Relaxed crystal structures

TiRhCu2 (I4/mmm), relaxed in r2SCAN+rVV10:
{"group": "I4/mmm", "cell": {"a": 3.56, "c": 8.104}, "sites": [["Ti", "2a", 0, 0, 0], ["Rh", "2b", 0, 0, 0.5], ["Cu", "4d", 0, 0.5, 0.25]]}

Rh2CuZn3 (Cmmm), relaxed in r2SCAN+rVV10:
{"group": "Cmmm", "cell": {"a": 4.078, "b": 12.272, "c": 3.095}, "sites": [["Rh", "4i", 0, 0.3395, 0], ["Cu", "2a", 0, 0, 0], ["Zn", "2c", 0.5, 0, 0.5], ["Zn", "4j", 0, 0.1686, 0.5]]}

TiRh2Cu (P4/mmm), relaxed in r2SCAN+rVV10:
{"group": "P4/mmm", "cell": {"a": 3.909, "c": 3.482}, "sites": [["Ti", "1a", 0, 0, 0], ["Rh", "2e", 0, 0.5, 0.5], ["Cu", "1c", 0.5, 0.5, 0]]}

TiRh2Cu (Fm-3m), relaxed in r2SCAN+rVV10:
{"group": "Fm-3m", "cell": {"a": 5.988}, "sites": [["Ti", "4a", 0, 0, 0], ["Cu", "4b", 0.5, 0.5, 0.5], ["Rh", "8c", 0.25, 0.25, 0.25]]}

Rh3Cu2Sb (P-3m1), relaxed in r2SCAN+rVV10:
{"group": "P-3m1", "cell": {"a": 4.269, "c": 5.262}, "sites": [["Rh", "1a", 0, 0, 0], ["Rh", "2d", "1/3", "2/3", 0.336], ["Cu", "2d", "1/3", "2/3", 0.8552], ["Sb", "1b", 0, 0, 0.5]]}

Rh3Cu2Sb (P-62m), relaxed in r2SCAN+rVV10:
{"group": "P-62m", "cell": {"a": 4.775, "c": 4.23}, "sites": [["Sb", "1a", 0, 0, 0], ["Cu", "2c", "1/3", "2/3", 0], ["Rh", "3g", 0.3401, 0, 0.5]]}

Mg2RhCu3 (R-3m), relaxed in r2SCAN+rVV10:
{"group": "R-3m", "cell": {"a": 4.813, "c": 12.826}, "sites": [["Mg", "6c", 0, 0, 0.3734], ["Rh", "3a", 0, 0, 0], ["Cu", "9d", 0.5, 0, 0.5]]}

Mg2RhCu3 (R-3m), relaxed in optB86b-vdW:
{"group": "R-3m", "cell": {"a": 4.844, "c": 12.935}, "sites": [["Mg", "6c", 0, 0, 0.3733], ["Rh", "3a", 0, 0, 0], ["Cu", "9d", 0.5, 0, 0.5]]}

TiRhCu2 (P4mm), relaxed in r2SCAN+rVV10:
{"group": "P4mm", "cell": {"a": 3.135, "c": 5.366}, "sites": [["Ti", "1a", 0, 0, 0], ["Rh", "1b", 0.5, 0.5, 0.2345], ["Cu", "1a", 0, 0, 0.5134], ["Cu", "1b", 0.5, 0.5, 0.724]]}
